Relaxed structures from a DFT study of CF4 adsorbed on Ru(0001), with a quarter layer of O in hcp hollows (2×2)

They can include metastable forms and reference structures, such as a clean host or a free molecule. Learned potentials proposed many of the starting structures, and made any amorphous part.

A slab (CF4O4Ru64), relaxed in r2SCAN+rVV10 with the first 32 atoms held:
73
Lattice="10.788 0 0 -5.394 9.3427 0 0 0 24" pbc="T T F"
Ru 0 1.557 5
Ru 2.697 1.557 5
Ru 5.394 1.557 5
Ru 8.091 1.557 5
Ru -1.349 3.893 5
Ru 1.349 3.893 5
Ru 4.045 3.893 5
Ru 6.743 3.893 5
Ru -2.697 6.229 5
Ru 0 6.229 5
Ru 2.697 6.229 5
Ru 5.394 6.229 5
Ru -4.045 8.564 5
Ru -1.349 8.564 5
Ru 1.349 8.564 5
Ru 4.045 8.564 5
Ru 1.349 0.779 7.126
Ru 4.045 0.779 7.126
Ru 6.743 0.779 7.126
Ru 9.44 0.779 7.126
Ru 0 3.114 7.126
Ru 2.697 3.114 7.126
Ru 5.394 3.114 7.126
Ru 8.091 3.114 7.126
Ru -1.349 5.45 7.126
Ru 1.349 5.45 7.126
Ru 4.045 5.45 7.126
Ru 6.743 5.45 7.126
Ru -2.697 7.786 7.126
Ru 0 7.786 7.126
Ru 2.697 7.786 7.126
Ru 5.394 7.786 7.126
Ru 0.007 1.553 9.215
Ru 5.401 1.553 9.215
Ru -2.69 6.225 9.214
Ru 2.704 6.225 9.215
Ru 2.702 1.527 9.273
Ru 8.096 1.527 9.273
Ru -1.32 3.904 9.273
Ru 1.323 3.908 9.271
Ru 4.074 3.903 9.274
Ru 6.716 3.908 9.269
Ru 0.005 6.198 9.272
Ru 5.399 6.199 9.273
Ru -4.017 8.575 9.273
Ru -1.375 8.58 9.269
Ru 1.377 8.575 9.273
Ru 4.019 8.58 9.27
Ru 2.696 3.115 11.276
Ru 8.09 3.115 11.266
Ru -0.001 7.787 11.266
Ru 5.392 7.786 11.266
Ru 1.431 0.725 11.36
Ru 3.972 0.73 11.358
Ru 6.826 0.731 11.365
Ru 9.364 0.736 11.364
Ru -0.004 3.203 11.36
Ru 5.399 3.203 11.359
Ru -1.264 5.401 11.364
Ru 1.27 5.411 11.36
Ru 4.133 5.405 11.36
Ru 6.667 5.406 11.363
Ru -2.697 7.873 11.363
Ru 2.697 7.875 11.364
O 0.014 1.557 12.493
O 5.394 1.558 12.493
O -2.69 6.225 12.494
O 2.704 6.224 12.493
F 2.694 2.87 13.959
F 3.806 4.53 14.8
F 1.643 4.555 14.829
C 2.717 3.799 14.932
F 2.726 3.183 16.097

A slab (CF4O4Ru64), relaxed in r2SCAN+rVV10 with the first 32 atoms held:
73
Lattice="10.788 0 0 -5.394 9.3427 0 0 0 24" pbc="T T F"
Ru 0 1.557 5
Ru 2.697 1.557 5
Ru 5.394 1.557 5
Ru 8.091 1.557 5
Ru -1.349 3.893 5
Ru 1.349 3.893 5
Ru 4.045 3.893 5
Ru 6.743 3.893 5
Ru -2.697 6.229 5
Ru 0 6.229 5
Ru 2.697 6.229 5
Ru 5.394 6.229 5
Ru -4.045 8.564 5
Ru -1.349 8.564 5
Ru 1.349 8.564 5
Ru 4.045 8.564 5
Ru 1.349 0.779 7.126
Ru 4.045 0.779 7.126
Ru 6.743 0.779 7.126
Ru 9.44 0.779 7.126
Ru 0 3.114 7.126
Ru 2.697 3.114 7.126
Ru 5.394 3.114 7.126
Ru 8.091 3.114 7.126
Ru -1.349 5.45 7.126
Ru 1.349 5.45 7.126
Ru 4.045 5.45 7.126
Ru 6.743 5.45 7.126
Ru -2.697 7.786 7.126
Ru 0 7.786 7.126
Ru 2.697 7.786 7.126
Ru 5.394 7.786 7.126
Ru 0.007 1.553 9.214
Ru 5.401 1.553 9.215
Ru -2.69 6.225 9.215
Ru 2.704 6.225 9.215
Ru 2.702 1.527 9.273
Ru 8.097 1.527 9.273
Ru -1.32 3.904 9.273
Ru 1.322 3.908 9.269
Ru 4.074 3.903 9.273
Ru 6.716 3.908 9.27
Ru 0.005 6.199 9.274
Ru 5.399 6.198 9.273
Ru -4.017 8.575 9.273
Ru -1.375 8.579 9.271
Ru 1.377 8.575 9.273
Ru 4.019 8.58 9.269
Ru 2.696 3.115 11.266
Ru 8.09 3.116 11.266
Ru -0.001 7.787 11.276
Ru 5.393 7.786 11.266
Ru 1.433 0.73 11.364
Ru 3.967 0.739 11.36
Ru 6.83 0.734 11.36
Ru 9.364 0.735 11.363
Ru 0 3.202 11.363
Ru 5.393 3.201 11.364
Ru -1.266 5.397 11.361
Ru 1.274 5.402 11.359
Ru 4.129 5.401 11.365
Ru 6.665 5.406 11.364
Ru -2.702 7.873 11.36
Ru 2.702 7.874 11.358
O 5.401 1.546 12.493
O 0.007 1.554 12.494
O -2.689 6.225 12.493
O 2.697 6.229 12.493
F 0.21 7.913 13.959
F -0.705 6.146 14.82
F -1.783 8.022 14.806
C -0.6 7.455 14.932
F -0.07 7.768 16.097

A slab (CF4O4Ru64), relaxed in r2SCAN+rVV10 with the first 32 atoms held:
73
Lattice="10.788 0 0 -5.394 9.3427 0 0 0 24" pbc="T T F"
Ru 0 1.557 5
Ru 2.697 1.557 5
Ru 5.394 1.557 5
Ru 8.091 1.557 5
Ru -1.349 3.893 5
Ru 1.349 3.893 5
Ru 4.045 3.893 5
Ru 6.743 3.893 5
Ru -2.697 6.229 5
Ru 0 6.229 5
Ru 2.697 6.229 5
Ru 5.394 6.229 5
Ru -4.045 8.564 5
Ru -1.349 8.564 5
Ru 1.349 8.564 5
Ru 4.045 8.564 5
Ru 1.349 0.779 7.126
Ru 4.045 0.779 7.126
Ru 6.743 0.779 7.126
Ru 9.44 0.779 7.126
Ru 0 3.114 7.126
Ru 2.697 3.114 7.126
Ru 5.394 3.114 7.126
Ru 8.091 3.114 7.126
Ru -1.349 5.45 7.126
Ru 1.349 5.45 7.126
Ru 4.045 5.45 7.126
Ru 6.743 5.45 7.126
Ru -2.697 7.786 7.126
Ru 0 7.786 7.126
Ru 2.697 7.786 7.126
Ru 5.394 7.786 7.126
Ru 0.007 1.553 9.215
Ru 5.401 1.553 9.215
Ru -2.69 6.225 9.214
Ru 2.704 6.225 9.215
Ru 2.703 1.528 9.275
Ru 8.097 1.527 9.273
Ru -1.32 3.904 9.273
Ru 1.322 3.908 9.27
Ru 4.074 3.903 9.274
Ru 6.716 3.908 9.269
Ru 0.005 6.199 9.273
Ru 5.399 6.199 9.273
Ru -4.017 8.575 9.273
Ru -1.375 8.58 9.269
Ru 1.378 8.575 9.273
Ru 4.02 8.579 9.27
Ru 2.695 3.116 11.276
Ru 8.089 3.115 11.266
Ru -0.001 7.787 11.266
Ru 5.393 7.787 11.266
Ru 1.432 0.726 11.361
Ru 3.972 0.731 11.36
Ru 6.828 0.729 11.364
Ru 9.365 0.735 11.364
Ru -0.005 3.202 11.358
Ru 5.399 3.202 11.359
Ru -1.264 5.401 11.363
Ru 1.27 5.411 11.358
Ru 4.133 5.405 11.36
Ru 6.667 5.407 11.363
Ru -2.697 7.873 11.363
Ru 2.697 7.872 11.364
O 0.014 1.557 12.493
O 5.4 1.554 12.493
O -2.69 6.225 12.494
O 2.704 6.217 12.493
F 2.483 3.244 13.959
F 3.41 1.486 14.825
F 4.479 3.367 14.795
C 3.299 2.795 14.929
F 2.773 3.113 16.096

A slab (CF4O4Ru64), relaxed in rev-vdW-DF2 with the first 32 atoms held:
73
Lattice="10.8452 0 0 -5.4226 9.3922 0 0 0 24.1272" pbc="T T F"
Ru 0 1.565 5.027
Ru 2.711 1.565 5.027
Ru 5.423 1.565 5.027
Ru 8.134 1.565 5.027
Ru -1.356 3.914 5.027
Ru 1.356 3.914 5.027
Ru 4.066 3.914 5.027
Ru 6.779 3.914 5.027
Ru -2.711 6.262 5.027
Ru 0 6.262 5.027
Ru 2.711 6.262 5.027
Ru 5.423 6.262 5.027
Ru -4.066 8.609 5.027
Ru -1.356 8.609 5.027
Ru 1.356 8.609 5.027
Ru 4.066 8.609 5.027
Ru 1.356 0.783 7.164
Ru 4.066 0.783 7.164
Ru 6.779 0.783 7.164
Ru 9.49 0.783 7.164
Ru 0 3.131 7.164
Ru 2.711 3.131 7.164
Ru 5.423 3.131 7.164
Ru 8.134 3.131 7.164
Ru -1.356 5.479 7.164
Ru 1.356 5.479 7.164
Ru 4.066 5.479 7.164
Ru 6.779 5.479 7.164
Ru -2.711 7.827 7.164
Ru 0 7.827 7.164
Ru 2.711 7.827 7.164
Ru 5.423 7.827 7.164
Ru 2.716 1.538 9.32
Ru 8.138 1.538 9.32
Ru 0.006 1.562 9.266
Ru 5.429 1.562 9.266
Ru -1.33 3.924 9.319
Ru 1.331 3.928 9.316
Ru 4.093 3.924 9.32
Ru 6.754 3.928 9.316
Ru 0.004 6.234 9.319
Ru 5.427 6.234 9.319
Ru -2.705 6.258 9.266
Ru 2.718 6.258 9.266
Ru -4.041 8.62 9.319
Ru -1.38 8.624 9.316
Ru 1.382 8.62 9.32
Ru 4.043 8.624 9.317
Ru 2.71 3.132 11.332
Ru 8.132 3.131 11.328
Ru -0.001 7.828 11.328
Ru 5.421 7.828 11.328
Ru 1.438 0.733 11.421
Ru 3.993 0.739 11.42
Ru 6.862 0.735 11.424
Ru 9.415 0.741 11.423
Ru -0.004 3.217 11.42
Ru 5.424 3.217 11.42
Ru -1.273 5.431 11.423
Ru 1.279 5.439 11.42
Ru 4.152 5.432 11.421
Ru 6.703 5.437 11.422
Ru -2.713 7.913 11.423
Ru 2.71 7.912 11.423
O 0.01 1.564 12.559
O 5.427 1.563 12.559
O -2.705 6.258 12.559
O 2.718 6.253 12.559
F 2.494 3.247 14.336
F 3.441 1.437 15.11
F 4.534 3.326 15.112
C 3.339 2.756 15.264
F 2.858 3.033 16.475

A slab (CF4O4Ru64), relaxed in vdW-DF2 with the first 32 atoms held:
73
Lattice="11.1785 0 0 -5.5893 9.6809 0 0 0 24.8688" pbc="T T F"
Ru 0 1.613 5.181
Ru 2.795 1.613 5.181
Ru 5.589 1.613 5.181
Ru 8.384 1.613 5.181
Ru -1.398 4.034 5.181
Ru 1.398 4.034 5.181
Ru 4.191 4.034 5.181
Ru 6.987 4.034 5.181
Ru -2.795 6.455 5.181
Ru 0 6.455 5.181
Ru 2.795 6.455 5.181
Ru 5.589 6.455 5.181
Ru -4.191 8.874 5.181
Ru -1.398 8.874 5.181
Ru 1.398 8.874 5.181
Ru 4.191 8.874 5.181
Ru 1.398 0.807 7.384
Ru 4.191 0.807 7.384
Ru 6.987 0.807 7.384
Ru 9.782 0.807 7.384
Ru 0 3.227 7.384
Ru 2.795 3.227 7.384
Ru 5.589 3.227 7.384
Ru 8.384 3.227 7.384
Ru -1.398 5.647 7.384
Ru 1.398 5.647 7.384
Ru 4.191 5.647 7.384
Ru 6.987 5.647 7.384
Ru -2.795 8.068 7.384
Ru 0 8.068 7.384
Ru 2.795 8.068 7.384
Ru 5.589 8.068 7.384
Ru 0.006 1.61 9.543
Ru 5.595 1.61 9.543
Ru -2.789 6.451 9.543
Ru 2.8 6.451 9.543
Ru 2.799 1.58 9.61
Ru 8.388 1.58 9.61
Ru -1.366 4.047 9.61
Ru 4.223 4.047 9.61
Ru 1.367 4.051 9.605
Ru 6.957 4.051 9.605
Ru 0.004 6.42 9.61
Ru 5.593 6.42 9.609
Ru -4.161 8.888 9.61
Ru -1.427 8.892 9.605
Ru 1.429 8.888 9.61
Ru 4.162 8.892 9.606
Ru 2.792 3.229 11.67
Ru 8.382 3.228 11.668
Ru -0.002 8.069 11.668
Ru 5.587 8.069 11.668
Ru 1.494 0.749 11.778
Ru 4.104 0.754 11.775
Ru 7.084 0.751 11.781
Ru 9.693 0.757 11.779
Ru -0.003 3.329 11.776
Ru 5.591 3.33 11.775
Ru -1.3 5.591 11.78
Ru 1.307 5.599 11.776
Ru 4.291 5.593 11.777
Ru 6.898 5.597 11.778
Ru -2.796 8.169 11.778
Ru 2.793 8.169 11.779
O 0.011 1.611 12.902
O 5.593 1.612 12.902
O 2.802 6.446 12.902
O -2.788 6.45 12.902
F 2.635 3.312 14.768
F 3.652 1.494 15.502
F 4.725 3.422 15.476
C 3.533 2.825 15.671
F 3.09 3.088 16.916
